Relaxed structures from a DFT study of Te on Sb's site at the coherent twin boundary on (111) in GaSb (F-43m)

They can include metastable forms and reference structures, such as a clean host or a free molecule. Learned potentials proposed many of the starting structures, and made any amorphous part.

A guest at one site (Ga120Sb119Te, charge +1), relaxed in r2SCAN:
240
Lattice="13.009 -7.5107 0 0 15.0215 0 0 0 35.4334" pbc="T T T"
Sb 6.502 -3.753 2.638
Sb 10.821 -3.752 2.629
Te 0 0 2.642
Sb 4.349 0.016 2.629
Sb 8.673 0.001 2.639
Sb 10.848 3.737 2.629
Sb 2.188 3.759 2.629
Sb 6.508 3.757 2.638
Sb 0 7.507 2.638
Sb 4.337 7.511 2.639
Sb 8.66 7.526 2.629
Sb 2.161 11.247 2.629
Ga 8.663 -5.001 3.543
Ga 6.509 -1.255 3.537
Ga 10.843 -1.246 3.537
Ga 4.347 2.51 3.543
Ga 8.668 2.503 3.537
Ga 2.168 6.264 3.537
Ga 6.501 6.256 3.537
Ga 0.001 10.003 3.543
Ga 4.342 10.013 3.537
Ga 2.255 -1.302 3.566
Ga 0 2.604 3.566
Ga 10.756 6.21 3.566
Sb 8.666 -5.003 6.189
Sb 10.839 -1.253 6.185
Sb 2.161 -1.247 6.204
Sb 6.505 -1.249 6.185
Sb 0 2.495 6.204
Sb 4.343 2.508 6.189
Sb 8.675 2.502 6.185
Sb 2.171 6.258 6.185
Sb 6.504 6.261 6.185
Sb 10.849 6.263 6.204
Sb 0 10.007 6.189
Sb 4.335 10.013 6.185
Ga 10.828 -6.251 7.086
Ga 4.344 -2.507 7.075
Ga 8.672 -2.5 7.081
Ga 10.84 1.25 7.081
Ga 2.183 1.26 7.086
Ga 6.509 1.252 7.081
Ga 0.001 5.015 7.075
Ga 4.339 5.01 7.081
Ga 8.667 5.004 7.075
Ga 2.171 8.76 7.081
Ga 6.502 8.763 7.081
Ga 0.001 12.503 7.086
Sb 4.335 -2.503 9.744
Sb 8.672 -2.503 9.748
Sb 6.505 1.252 9.747
Sb 10.84 1.251 9.747
Sb 0 5.005 9.744
Sb 4.337 5.007 9.748
Sb 8.674 5.008 9.744
Sb 2.168 8.761 9.747
Sb 6.503 8.763 9.747
Sb 10.84 -6.259 9.751
Sb 2.169 1.252 9.751
Sb 0 12.517 9.751
Ga 8.669 -5.006 10.637
Ga 2.168 -1.253 10.637
Ga 6.503 -1.252 10.635
Ga 10.84 -1.253 10.635
Ga -0.001 2.504 10.637
Ga 4.338 2.504 10.637
Ga 8.672 2.503 10.635
Ga 2.167 6.258 10.635
Ga 6.504 6.259 10.635
Ga 10.839 6.258 10.637
Ga -0.001 10.011 10.637
Ga 4.335 10.014 10.635
Sb 8.673 -5.007 13.285
Sb 2.169 -1.252 13.285
Sb 6.504 -1.252 13.284
Sb 10.842 -1.252 13.284
Sb 0.001 2.504 13.285
Sb 4.337 2.504 13.285
Sb 8.673 2.505 13.284
Sb 2.168 6.259 13.284
Sb 6.506 6.259 13.284
Sb 10.841 6.259 13.285
Sb 0.001 10.014 13.285
Sb 4.337 10.015 13.284
Ga 6.504 -3.755 14.168
Ga 10.84 -3.755 14.168
Ga 0 0 14.167
Ga 4.337 0 14.168
Ga 8.673 0 14.165
Ga 2.169 3.756 14.168
Ga 6.505 3.755 14.168
Ga 10.841 3.755 14.168
Ga 0 7.51 14.168
Ga 4.336 7.511 14.165
Ga 8.672 7.511 14.168
Ga 2.168 11.266 14.168
Sb 6.505 -3.755 16.82
Sb 10.841 -3.755 16.82
Sb 0 0 16.82
Sb 4.337 0 16.82
Sb 8.673 0 16.819
Sb 2.169 3.756 16.82
Sb 6.505 3.756 16.82
Sb 10.841 3.756 16.82
Sb 0 7.511 16.82
Sb 4.337 7.511 16.819
Sb 8.673 7.511 16.82
Sb 2.169 11.266 16.82
Ga 10.841 -6.259 17.702
Ga 4.336 -2.504 17.703
Ga 8.673 -2.503 17.702
Ga 2.168 1.252 17.702
Ga 6.505 1.252 17.702
Ga 10.84 1.252 17.702
Ga 0 5.007 17.703
Ga 4.336 5.007 17.702
Ga 8.673 5.007 17.703
Ga 2.168 8.762 17.702
Ga 6.504 8.762 17.702
Ga 0 12.518 17.702
Sb 10.841 -6.259 20.356
Sb 4.337 -2.503 20.357
Sb 8.673 -2.503 20.356
Sb 2.168 1.252 20.356
Sb 6.505 1.252 20.356
Sb 10.841 1.252 20.357
Sb 0 5.007 20.357
Sb 4.337 5.008 20.356
Sb 8.673 5.007 20.357
Sb 2.169 8.763 20.356
Sb 6.505 8.763 20.357
Sb 0 12.518 20.356
Ga 8.672 -5.007 21.237
Ga 2.168 -1.252 21.237
Ga 6.504 -1.252 21.238
Ga 10.841 -1.252 21.238
Ga 0 2.504 21.237
Ga 4.336 2.504 21.237
Ga 8.672 2.504 21.238
Ga 2.168 6.259 21.238
Ga 6.504 6.259 21.238
Ga 10.841 6.259 21.237
Ga 0 10.014 21.237
Ga 4.336 10.014 21.238
Sb 8.673 -5.007 23.891
Sb 2.169 -1.252 23.891
Sb 6.505 -1.252 23.892
Sb 10.841 -1.251 23.892
Sb 0 2.504 23.891
Sb 4.336 2.504 23.891
Sb 8.673 2.504 23.892
Sb 2.168 6.259 23.892
Sb 6.505 6.259 23.892
Sb 10.841 6.259 23.891
Sb 0 10.015 23.891
Sb 4.337 10.015 23.892
Ga 6.505 -3.756 24.777
Ga 10.84 -3.756 24.776
Ga 0 0 24.775
Ga 4.336 0 24.776
Ga 8.672 0 24.776
Ga 2.168 3.755 24.776
Ga 6.503 3.755 24.777
Ga 10.841 3.755 24.776
Ga 0 7.511 24.777
Ga 4.336 7.511 24.776
Ga 8.672 7.511 24.776
Ga 2.168 11.266 24.776
Sb 0.001 0.001 27.45
Sb 8.674 0.001 27.45
Sb 4.337 7.511 27.45
Sb 6.507 -3.755 27.452
Sb 10.842 -3.754 27.451
Sb 4.338 0 27.451
Sb 2.169 3.756 27.451
Sb 6.504 3.755 27.452
Sb 10.841 3.756 27.451
Sb 0.001 7.513 27.452
Sb 8.673 7.511 27.451
Sb 2.17 11.267 27.451
Ga 8.676 -5.007 28.336
Ga 2.17 -1.251 28.332
Ga 6.507 -1.251 28.334
Ga 10.842 -1.25 28.334
Ga 0.002 2.504 28.332
Ga 4.336 2.504 28.336
Ga 8.674 2.504 28.334
Ga 2.17 6.261 28.334
Ga 6.505 6.26 28.334
Ga 10.843 6.26 28.332
Ga 0.002 10.017 28.336
Ga 4.339 10.015 28.334
Sb 8.673 -5.007 30.992
Sb 2.171 -1.253 30.989
Sb 6.506 -1.252 30.988
Sb 10.841 -1.25 30.988
Sb 0 2.506 30.989
Sb 4.336 2.504 30.992
Sb 8.672 2.503 30.988
Sb 2.169 6.261 30.988
Sb 6.503 6.259 30.988
Sb 10.839 6.258 30.989
Sb 0 10.015 30.992
Sb 4.338 10.013 30.988
Ga 10.845 -6.26 31.864
Ga 4.34 -2.505 31.866
Ga 8.675 -2.502 31.869
Ga 2.166 1.25 31.864
Ga 6.505 1.251 31.869
Ga 10.841 1.253 31.869
Ga 0.001 5.011 31.866
Ga 4.336 5.009 31.869
Ga 8.67 5.006 31.866
Ga 2.17 8.764 31.869
Ga 6.505 8.762 31.869
Ga 0.001 12.522 31.864
Sb 10.821 -6.247 34.531
Sb 4.344 -2.507 34.524
Sb 8.67 -2.501 34.527
Sb 10.84 1.249 34.527
Sb 2.188 1.263 34.531
Sb 6.508 1.253 34.527
Sb 0 5.016 34.524
Sb 4.339 5.01 34.527
Sb 8.666 5.003 34.524
Sb 2.17 8.759 34.527
Sb 6.501 8.764 34.527
Sb 0 12.495 34.531
Ga 0.001 0.001 35.313
Ga 6.51 -3.758 35.417
Ga 10.844 -3.74 35.407
Ga 4.349 -0.009 35.407
Ga 8.674 0.001 35.417
Ga 2.167 3.77 35.407
Ga 6.501 3.753 35.416
Ga 10.828 3.751 35.407
Ga 0.001 7.517 35.417
Ga 4.337 7.511 35.417
Ga 8.662 7.502 35.407
Ga 2.183 11.262 35.407

A guest at one site (Ga120Sb119Te, charge +1), relaxed in r2SCAN:
240
Lattice="13.009 -7.5107 0 0 15.0215 0 0 0 35.4334" pbc="T T T"
Sb 6.505 -3.755 2.637
Sb 10.841 -3.755 2.637
Sb 0 0 2.637
Sb 4.337 0 2.637
Sb 8.673 0 2.639
Sb 2.169 3.756 2.637
Sb 6.505 3.756 2.637
Sb 10.841 3.755 2.637
Sb 0 7.511 2.637
Sb 4.337 7.511 2.638
Sb 8.673 7.511 2.637
Sb 2.168 11.266 2.637
Ga 8.674 -5.006 3.517
Ga 2.169 -1.251 3.516
Ga 6.505 -1.251 3.518
Ga 10.842 -1.251 3.518
Ga 0.001 2.505 3.516
Ga 4.337 2.504 3.518
Ga 8.673 2.505 3.518
Ga 2.169 6.259 3.518
Ga 6.506 6.259 3.518
Ga 10.842 6.259 3.516
Ga 0.001 10.015 3.518
Ga 4.337 10.015 3.518
Sb 8.673 -5.007 6.173
Sb 2.169 -1.252 6.172
Sb 6.504 -1.252 6.173
Sb 10.841 -1.252 6.173
Sb 0 2.504 6.172
Sb 4.337 2.504 6.173
Sb 8.673 2.504 6.174
Sb 2.168 6.258 6.173
Sb 6.505 6.259 6.173
Sb 10.841 6.259 6.172
Sb 0 10.014 6.173
Sb 4.336 10.015 6.173
Ga 10.842 -6.259 7.055
Ga 4.336 -2.503 7.059
Ga 8.673 -2.503 7.056
Ga 2.168 1.252 7.055
Ga 6.506 1.252 7.057
Ga 10.842 1.252 7.057
Ga 0.001 5.006 7.059
Ga 4.337 5.008 7.056
Ga 8.675 5.008 7.059
Ga 2.169 8.762 7.057
Ga 6.505 8.763 7.056
Ga 0.001 12.519 7.055
Sb 10.838 -6.258 9.732
Sb 4.336 -2.504 9.736
Sb 8.671 -2.503 9.732
Sb 10.84 1.25 9.732
Sb 2.17 1.252 9.732
Sb 6.505 1.251 9.732
Sb -0.001 5.006 9.736
Sb 4.336 5.007 9.732
Sb 8.672 5.007 9.736
Sb 2.168 8.76 9.732
Sb 6.502 8.762 9.732
Sb 0 12.515 9.732
Ga 13.008 -5.012 10.612
Ga 6.504 -1.252 10.618
Ga 10.838 -1.253 10.618
Ga 4.338 2.504 10.614
Ga 8.673 2.502 10.618
Ga 2.168 6.257 10.618
Ga 6.503 6.259 10.617
Ga 10.843 6.26 10.612
Ga -0.001 10.01 10.614
Ga 4.334 10.012 10.618
Ga 8.668 10.015 10.614
Ga 2.164 13.771 10.612
Sb 8.666 -5.004 13.269
Sb 2.189 -1.264 13.276
Sb 6.509 -1.253 13.272
Sb 10.84 -1.248 13.273
Sb 0 2.527 13.275
Sb 4.343 2.507 13.269
Sb 8.67 2.5 13.273
Sb 10.82 6.247 13.275
Sb 2.169 6.262 13.272
Sb 6.5 6.257 13.272
Sb 0 10.006 13.269
Sb 4.339 10.011 13.273
Ga -0.001 -0.001 14.054
Ga 6.5 -3.754 14.161
Ga 10.826 -3.751 14.151
Ga 4.348 0.008 14.151
Ga 8.672 -0.001 14.162
Ga 10.843 3.74 14.151
Ga 2.181 3.76 14.151
Ga 6.508 3.757 14.161
Ga -0.001 7.505 14.161
Ga 4.336 7.51 14.162
Ga 8.66 7.519 14.151
Ga 2.166 11.251 14.151
Sb 6.508 -3.758 16.816
Sb 10.848 -3.737 16.807
Te 0 -0.001 16.818
Sb 4.349 -0.016 16.807
Sb 8.672 -0.001 16.817
Sb 2.161 3.774 16.807
Sb 6.501 3.753 16.816
Sb 10.82 3.752 16.807
Sb 0 7.514 16.816
Sb 4.336 7.51 16.817
Sb 8.66 7.494 16.807
Sb 2.189 11.262 16.806
Ga 10.755 -6.21 17.743
Ga 4.346 -2.51 17.721
Ga 8.667 -2.503 17.715
Ga 10.841 1.246 17.715
Ga 2.253 1.3 17.743
Ga 6.508 1.254 17.715
Ga -0.001 5.018 17.721
Ga 4.34 5.008 17.715
Ga 8.662 5.001 17.721
Ga 2.167 8.757 17.715
Ga 6.5 8.765 17.714
Ga 0 12.417 17.743
Sb 10.848 -6.264 20.383
Sb 4.343 -2.508 20.368
Sb 8.675 -2.502 20.365
Sb 2.16 1.247 20.383
Sb 6.505 1.249 20.365
Sb 10.838 1.252 20.365
Sb 0 5.015 20.368
Sb 4.334 5.009 20.365
Sb 8.665 5.003 20.368
Sb 2.17 8.763 20.365
Sb 6.504 8.76 20.364
Sb 0 12.526 20.384
Ga 4.342 2.507 21.25
Ga 8.665 -5.004 21.25
Ga 2.181 -1.26 21.26
Ga 6.507 -1.252 21.256
Ga 10.838 -1.25 21.256
Ga -0.001 2.519 21.26
Ga 8.671 2.5 21.256
Ga 2.169 6.261 21.256
Ga 6.501 6.259 21.256
Ga 10.826 6.25 21.26
Ga -0.001 10.006 21.25
Ga 4.337 10.011 21.256
Sb 8.675 -5.009 23.9
Sb 2.169 -1.252 23.907
Sb 6.506 -1.252 23.903
Sb 10.841 -1.25 23.904
Sb 0 2.505 23.907
Sb 4.334 2.502 23.9
Sb 8.671 2.503 23.904
Sb 2.168 6.261 23.903
Sb 6.503 6.258 23.903
Sb 10.84 6.259 23.907
Sb 0 10.017 23.9
Sb 4.338 10.014 23.903
Ga 6.506 -3.756 24.791
Ga 10.839 -3.754 24.793
Ga -0.001 0 24.793
Ga 4.338 0 24.793
Ga 8.672 0 24.794
Ga 2.169 3.757 24.793
Ga 6.502 3.754 24.791
Ga 10.839 3.753 24.793
Ga -0.001 7.512 24.791
Ga 4.336 7.511 24.794
Ga 8.67 7.51 24.793
Ga 2.169 11.264 24.793
Sb 6.507 -3.755 27.459
Sb 10.842 -3.754 27.461
Sb 0.001 0.001 27.461
Sb 4.338 0.001 27.461
Sb 8.674 0.001 27.462
Sb 2.169 3.756 27.461
Sb 6.504 3.755 27.459
Sb 10.842 3.756 27.461
Sb 0.001 7.513 27.46
Sb 4.337 7.512 27.461
Sb 8.673 7.512 27.461
Sb 2.169 11.267 27.461
Ga 8.675 -5.006 28.349
Ga 2.17 -1.251 28.348
Ga 6.506 -1.251 28.348
Ga 10.843 -1.25 28.348
Ga 0.002 2.505 28.348
Ga 4.338 2.505 28.349
Ga 8.673 2.505 28.348
Ga 2.169 6.261 28.348
Ga 6.506 6.259 28.348
Ga 10.842 6.26 28.348
Ga 0.002 10.016 28.349
Ga 4.339 10.016 28.347
Sb 8.673 -5.007 30.999
Sb 2.169 -1.251 30.998
Sb 6.505 -1.252 30.997
Sb 10.841 -1.251 30.998
Sb 0 2.504 30.998
Sb 4.337 2.504 30.998
Sb 8.673 2.504 30.998
Sb 2.168 6.26 30.997
Sb 6.505 6.259 30.997
Sb 10.841 6.26 30.998
Sb 0 10.015 30.998
Sb 4.337 10.015 30.997
Ga 10.842 -6.258 31.88
Ga 4.337 -2.503 31.88
Ga 8.674 -2.502 31.88
Ga 2.169 1.252 31.88
Ga 6.505 1.252 31.88
Ga 10.841 1.253 31.88
Ga 0.001 5.008 31.88
Ga 4.337 5.008 31.879
Ga 8.673 5.008 31.88
Ga 2.169 8.763 31.879
Ga 6.505 8.763 31.879
Ga 0.001 12.519 31.88
Sb 10.841 -6.258 34.534
Sb 4.337 -2.503 34.534
Sb 8.673 -2.503 34.534
Sb 2.168 1.252 34.534
Sb 6.505 1.252 34.534
Sb 10.841 1.252 34.534
Sb 0 5.008 34.534
Sb 4.337 5.008 34.533
Sb 8.673 5.008 34.534
Sb 2.169 8.763 34.533
Sb 6.505 8.763 34.534
Sb 0 12.518 34.534
Ga 6.506 -3.755 35.415
Ga 10.842 -3.754 35.415
Ga 0.001 0.001 35.415
Ga 4.337 0.001 35.415
Ga 8.673 0.001 35.416
Ga 2.169 3.756 35.415
Ga 6.505 3.756 35.415
Ga 10.842 3.756 35.415
Ga 0.001 7.512 35.415
Ga 4.337 7.511 35.416
Ga 8.673 7.512 35.415
Ga 2.169 11.267 35.415
